Relaxed structures: LuCuSSe

In LuCuSSe, every Lu atom was replaced by Sc or Y. Each began in the structure of LuCuSSe, and the atoms and the lattice relaxed within its symmetry.

LuCuSSe (P3m1), relaxed in r2SCAN (VASP):
{"group": "P3m1", "cell": {"a": 3.964, "c": 6.179}, "sites": [["Cu", "1b", "1/3", "2/3", 0.4182], ["Lu", "1a", 0, 0, 0.0001], ["S", "1b", "1/3", "2/3", 0.7854], ["Se", "1c", "2/3", "1/3", 0.2806]]}

LuCuSSe (P3m1), relaxed in PBEsol (VASP):
{"group": "P3m1", "cell": {"a": 3.933, "c": 6.086}, "sites": [["Cu", "1b", "1/3", "2/3", 0.4136], ["Lu", "1a", 0, 0, 0.0019], ["S", "1b", "1/3", "2/3", 0.7844], ["Se", "1c", "2/3", "1/3", 0.2845]]}

LuCuSSe (P3m1), relaxed in MS1 (VASP):
{"group": "P3m1", "cell": {"a": 3.96, "c": 6.137}, "sites": [["Cu", "1b", "1/3", "2/3", 0.4136], ["Lu", "1a", 0, 0, 0.0023], ["S", "1b", "1/3", "2/3", 0.786], ["Se", "1c", "2/3", "1/3", 0.2824]]}

ScCuSSe (P3m1), relaxed in PBEsol (VASP):
{"group": "P3m1", "cell": {"a": 3.829, "c": 6.038}, "sites": [["Cu", "1b", "1/3", "2/3", 0.4218], ["S", "1b", "1/3", "2/3", 0.7904], ["Sc", "1a", 0, 0, 0.9995], ["Se", "1c", "2/3", "1/3", 0.2726]]}

ScCuSSe (P3m1), relaxed in MS1 (VASP):
{"group": "P3m1", "cell": {"a": 3.876, "c": 6.109}, "sites": [["Cu", "1b", "1/3", "2/3", 0.4195], ["S", "1b", "1/3", "2/3", 0.7908], ["Sc", "1a", 0, 0, 0.0003], ["Se", "1c", "2/3", "1/3", 0.2737]]}

YCuSSe (P3m1), relaxed in r2SCAN (VASP):
{"group": "P3m1", "cell": {"a": 4.033, "c": 6.195}, "sites": [["Cu", "1b", "1/3", "2/3", 0.4142], ["S", "1b", "1/3", "2/3", 0.7822], ["Se", "1c", "2/3", "1/3", 0.2872], ["Y", "1a", 0, 0, 0.0006]]}

YCuSSe (P3m1), relaxed in PBEsol (VASP):
{"group": "P3m1", "cell": {"a": 3.994, "c": 6.103}, "sites": [["Cu", "1b", "1/3", "2/3", 0.4098], ["S", "1b", "1/3", "2/3", 0.781], ["Se", "1c", "2/3", "1/3", 0.2909], ["Y", "1a", 0, 0, 0.0026]]}

YCuSSe (P3m1), relaxed in MS1 (VASP):
{"group": "P3m1", "cell": {"a": 4.039, "c": 6.188}, "sites": [["Cu", "1b", "1/3", "2/3", 0.4087], ["S", "1b", "1/3", "2/3", 0.7822], ["Se", "1c", "2/3", "1/3", 0.2912], ["Y", "1a", 0, 0, 0.0022]]}

ScCuSSe (P3m1), held on the lattice of LuCuSSe, relaxed in r2SCAN (VASP):
{"group": "P3m1", "cell": {"a": 3.964, "c": 6.179}, "sites": [["Cu", "1b", "1/3", "2/3", 0.426], ["S", "1b", "1/3", "2/3", 0.7941], ["Sc", "1a", 0, 0, 0.9963], ["Se", "1c", "2/3", "1/3", 0.2679]]}

ScCuSSe (P3m1), held on the lattice of LuCuSSe, relaxed in PBEsol (VASP):
{"group": "P3m1", "cell": {"a": 3.933, "c": 6.086}, "sites": [["Cu", "1b", "1/3", "2/3", 0.4209], ["S", "1b", "1/3", "2/3", 0.7936], ["Sc", "1a", 0, 0, 0.998], ["Se", "1c", "2/3", "1/3", 0.2719]]}

ScCuSSe (P3m1), held on the lattice of LuCuSSe, relaxed in MS1 (VASP):
{"group": "P3m1", "cell": {"a": 3.96, "c": 6.136}, "sites": [["Cu", "1b", "1/3", "2/3", 0.418], ["S", "1b", "1/3", "2/3", 0.7938], ["Sc", "1a", 0, 0, 0.9994], ["Se", "1c", "2/3", "1/3", 0.2731]]}
